Relaxed structures: Ca3Ga3Si2SbO14

In Ca3Ga3Si2SbO14, every Ca atom was replaced by Mg or Ba. Each began in the structure of Ca3Ga3Si2SbO14, and the atoms and the lattice relaxed within its symmetry.

Mg3Ga3Si2SbO14 (P321), unstable to distortion according to a learned potential, relaxed in PBEsol (VASP):
{"group": "P321", "cell": {"a": 7.792, "c": 4.847}, "sites": [["Ga", "3f", 0, 0.7377, 0.5], ["Mg", "3e", 0, 0.4171, 0], ["O", "2d", "1/3", "2/3", 0.7515], ["O", "6g", 0.0737, 0.2337, 0.759], ["O", "6g", 0.131, 0.6448, 0.2756], ["Sb", "1a", 0, 0, 0], ["Si", "2d", "1/3", "2/3", 0.4213]]}

Mg3Ga3Si2SbO14 (P321), unstable to distortion according to a learned potential, relaxed in r2SCAN (VASP):
{"group": "P321", "cell": {"a": 7.795, "c": 4.838}, "sites": [["Ga", "3f", 0, 0.7357, 0.5], ["Mg", "3e", 0, 0.4155, 0], ["O", "2d", "1/3", "2/3", 0.7468], ["O", "6g", 0.0754, 0.2332, 0.7604], ["O", "6g", 0.1308, 0.6428, 0.2751], ["Sb", "1a", 0, 0, 0], ["Si", "2d", "1/3", "2/3", 0.4182]]}

Ba3Ga3Si2SbO14 (P321), relaxed in PBEsol (VASP):
{"group": "P321", "cell": {"a": 8.471, "c": 5.191}, "sites": [["Ba", "3e", 0, 0.437, 0], ["Ga", "3f", 0, 0.7508, 0.5], ["O", "2d", "1/3", "2/3", 0.791], ["O", "6g", 0.1002, 0.22, 0.7741], ["O", "6g", 0.1761, 0.7049, 0.3537], ["Sb", "1a", 0, 0, 0], ["Si", "2d", "1/3", "2/3", 0.4815]]}
